Relaxed point defects in Cu2CdSnSe2S2 (C2)

Each is one defect in a periodic cell, named by the atoms that it adds and removes. Nearby atoms may have rearranged, and its site needn't be the most stable one. Unless it was free, the lattice is the bulk crystal's, which may come from another functional.

One interstitial B atom (BCd6Cu12S12Se12Sn6, charge +3), relaxed in r2SCAN:
49
Lattice="3.6806 -8.5585 5.1123 3.6806 8.5585 5.1123 -5.1536 0 10.2182" pbc="T T T"
S 0.655 -1.454 2.127
Cu 1.259 -0.004 3.756
Se -0.454 1.475 4.595
Cd 3.701 2.794 5.162
B 3.931 -6.076 5.645
Se 1.578 -1.362 5.733
Se 1.592 4.278 5.761
Cu -0.192 -2.799 6.554
Cu -0.228 2.825 6.567
S 4.293 -4.68 6.759
S -1.923 -1.448 7.106
S 4.407 1.418 7.188
Sn 2.422 0.085 7.681
Sn 2.393 5.687 7.749
Sn 2.19 -5.6 7.943
S 0.243 -4.225 8.245
S 0.399 1.391 8.207
Cu -0.911 -0.314 8.715
Cu 4.973 2.968 8.731
Cu 5.256 -2.545 9.313
Se 3.201 -1.402 9.64
Se -3.425 1.633 9.715
Se 3.237 4.305 9.725
Cd 1.148 2.762 10.212
Cd 1.108 8.532 10.234
Cd 1.054 -2.835 10.27
Se 5.812 1.669 10.732
Se -0.94 4.314 10.676
Se -1.054 -1.338 10.814
Cu -2.868 -2.789 11.545
Cu 3.128 -0.347 11.748
Cu -2.347 2.806 11.768
S 1.814 -4.286 12.241
S 1.839 1.393 12.24
Sn -0.249 -5.531 12.591
Sn -0.167 5.669 12.685
Sn -0.167 0.065 12.769
S -2.206 -4.21 13.18
S 4.129 -1.473 13.363
S -2.157 1.346 13.401
Cu 2.346 -2.787 13.847
Cu 2.305 2.853 13.927
Se 0.62 -1.363 14.736
Se 0.572 4.345 14.734
Cd -1.531 -2.762 15.152
Cd -1.382 7.994 15.227
Se 2.677 1.458 15.859
Cu 0.886 0.06 16.672
S 1.492 -1.52 18.204

One interstitial B atom (BCd6Cu12S12Se12Sn6, charge +1), loosely relaxed in r2SCAN:
49
Lattice="3.6806 -8.5585 5.1123 3.6806 8.5585 5.1123 -5.1536 0 10.2182" pbc="T T T"
Cd 0.045 0.357 0.517
S 0.716 -1.524 2.028
Cu 1.11 0.07 3.627
Se -0.591 1.602 4.336
Cd 3.591 2.733 5.151
Se 1.547 -1.372 5.624
Se 1.525 4.264 5.694
Cu -0.286 2.772 6.421
Cu -0.159 -2.86 6.557
S 4.956 -3.865 6.882
S -1.665 -1.226 7.085
S 4.372 1.298 7.116
Sn 2.324 -5.296 7.413
Sn 2.362 -0.014 7.623
Sn 2.348 5.756 7.608
S 0.427 1.433 8.149
S 0.111 -4.374 8.223
Cu 4.854 2.733 8.836
Cu 4.717 -2.905 8.949
Cu -1.238 0.065 8.89
Se 3.195 4.395 9.621
Se 3.036 -1.425 9.653
Se -3.029 1.511 9.657
Cd 1.15 -8.514 10.093
Cd 0.988 -3.033 10.147
Cd 1.419 2.587 10.122
Se -1.027 -1.407 10.803
Se 5.086 1.389 10.822
Se -0.812 4.633 10.891
Cu -2.543 2.84 11.607
Cu -2.709 -2.929 11.719
Cu 3.396 -0.082 11.676
S 1.762 -4.343 12.228
S 1.754 1.392 12.282
Sn -0.266 0.1 12.695
Sn -0.214 -5.67 12.777
Sn 0.343 5.836 12.947
S -2.252 -4.436 13.344
S 4.058 -1.479 13.314
S -2.238 1.404 13.302
Cu 2.276 -2.774 13.75
Cu 2.268 2.692 14.054
Se 0.55 -1.324 14.621
Se 0.587 4.243 14.889
Cd -1.565 -2.824 15.144
Se 2.677 1.352 15.998
Cu 0.907 -0.132 16.71
B 1.407 -3.088 17.101
S 1.689 -1.695 18.26

One interstitial B atom (BCd6Cu12S12Se12Sn6, charge -1), loosely relaxed in r2SCAN:
49
Lattice="3.6806 -8.5585 5.1123 3.6806 8.5585 5.1123 -5.1536 0 10.2182" pbc="T T T"
S 0.683 -1.485 2.138
Cu 1.185 0.034 3.764
Se -0.57 1.563 4.405
Cd -2.546 0.011 5.138
Cd 3.707 -2.988 5.249
Cd 3.625 2.834 5.169
Cd 3.563 -8.42 5.469
Se 1.587 -1.442 5.715
Se 1.512 4.331 5.725
Cu -0.255 2.773 6.473
Cu -0.238 -2.866 6.564
S -2.001 -1.51 7.144
S 4.326 1.388 7.155
Sn 2.437 -5.226 7.535
Sn 2.368 0.006 7.655
Sn 2.347 5.742 7.702
S 0.159 -4.355 8.214
S 0.379 1.339 8.173
Cu -1.323 -0.075 8.771
Cu 5.083 -2.739 8.924
Cu 4.962 2.752 8.882
Se 3.124 -1.435 9.638
Se -3.13 1.35 9.625
Se 3.241 4.338 9.644
Se -0.915 4.018 10.039
Cd 0.937 -2.888 10.06
Cd 1.332 2.653 10.196
Se -1.061 -1.366 10.857
Se 5.116 1.526 10.959
Cu -2.359 2.628 11.522
Cu 3.443 -0.07 11.673
B -1.622 4.654 11.706
Cu -2.742 -2.876 11.82
S 1.705 -4.311 12.036
S 1.766 1.361 12.309
Sn -0.192 -5.657 12.814
Sn -0.212 0.025 12.815
Sn -0.341 5.861 13.052
S -2.172 -4.365 13.444
S 4.063 -1.449 13.359
S -2.181 1.357 13.38
Cu 2.201 -2.699 13.576
Cu 2.234 2.79 14.001
Se 0.597 -1.352 14.795
Se 0.565 4.352 14.933
Se 2.665 1.459 15.98
Cu 0.946 0.02 16.877
S 0.266 -3.919 17.199
S 1.51 -1.148 18.729

One interstitial B atom (BCd6Cu12S12Se12Sn6, atomic moments summing to 0.7 μB), relaxed in r2SCAN:
49
Lattice="3.6806 -8.5585 5.1123 3.6806 8.5585 5.1123 -5.1536 0 10.2182" pbc="T T T"
S 0.991 -1.442 1.969
Cu 1.376 0.03 3.663
Se -0.253 1.636 4.557
Cd 3.448 -3.006 5.078
Cd -2.27 0.021 5.067
Se 1.531 -1.324 5.705
Se 1.71 4.416 5.735
Cu -0.153 -2.878 6.556
Cu -0.03 2.943 6.614
S 4.409 -4.248 7.092
S -1.823 -1.434 7.128
S 4.438 1.402 7.098
Sn 2.457 0.064 7.646
Sn 2.607 5.932 7.632
Sn 2.476 -5.619 7.7
S 0.461 -4.317 8.203
S 0.47 1.406 8.198
Cu 4.975 -2.847 8.81
Cu -1.25 0.018 8.787
Cu 4.925 2.825 8.78
Se 3.27 -1.306 9.648
Se -3.016 1.493 9.623
Se 3.268 4.393 9.6
Cd 1.142 2.928 10.122
Cd 1.227 -2.884 10.184
Cd -5.044 -0.089 10.224
Se -0.848 -1.361 10.762
Se 5.383 1.488 10.813
Se -0.971 4.376 10.787
Cu -2.547 -2.919 11.57
Cu -2.726 2.895 11.618
Cu 3.697 0.129 11.776
S 1.798 1.522 12.149
S 1.779 -4.377 12.197
Sn -0.179 -5.753 12.71
Sn -0.14 0.102 12.735
Sn -0.145 5.806 12.746
S -2.155 -4.406 13.231
B 4.794 -1.07 13.245
S -2.101 1.462 13.27
S 3.1 -1.299 13.375
Cu 2.422 2.832 13.898
Cu 1.785 -3.037 14
Se 0.68 4.34 14.69
Se 0.266 -1.337 14.833
Cd -1.42 2.845 15.317
Se 2.809 1.382 15.835
Cu 1.012 -0.001 16.74
S 1.542 -1.446 18.42

One interstitial B atom (BCd6Cu12S12Se12Sn6, charge +2, atomic moments summing to 0.8 μB), relaxed in r2SCAN:
49
Lattice="3.6806 -8.5585 5.1123 3.6806 8.5585 5.1123 -5.1536 0 10.2182" pbc="T T T"
S 0.633 -1.44 2.072
Cu 1.268 -0.03 3.735
Se -0.461 1.424 4.556
Cd 3.52 8.103 5.029
Cd 3.643 2.752 5.162
B 4.059 -6.005 5.65
Se 1.577 -1.395 5.737
Se 2.229 -6.713 5.779
Se 1.562 4.256 5.773
Cu -0.256 2.757 6.528
S 4.593 -4.552 6.562
Cu -0.218 -2.796 6.607
S -1.961 -1.409 7.095
S 4.381 1.419 7.218
Sn 2.405 0.062 7.677
Sn 2.413 5.669 7.748
Sn 2.419 -5.166 8.126
S 0.411 1.387 8.223
S 0.078 -4.254 8.284
Cu -0.943 -0.293 8.716
Cu 5.019 2.929 8.787
Cu 5.188 -2.56 9.325
Se 3.139 -1.421 9.656
Se -3.412 1.548 9.671
Se 3.296 4.328 9.737
Cd 0.964 -2.886 10.248
Cd 1.263 2.736 10.199
Se -0.808 4.291 10.661
Se -1.081 -1.331 10.814
Cu -2.888 -2.788 11.536
Cu -2.255 2.763 11.691
Cu 3.15 -0.384 11.77
S 1.81 -4.32 12.221
S 1.863 1.361 12.243
Sn -0.248 -5.565 12.597
Sn -0.155 0.059 12.744
Sn -0.176 5.686 12.7
S -2.21 -4.229 13.142
S 4.129 -1.523 13.378
S -2.149 1.329 13.367
Cu 2.344 -2.848 13.858
Cu 2.2 2.799 13.963
Se 0.638 -1.365 14.715
Se 0.489 4.329 14.747
Cd -1.53 -2.758 15.095
Cd 4.782 0.013 15.297
Se 2.632 1.421 15.885
Cu 0.83 0.029 16.695
S 1.437 -1.563 18.208
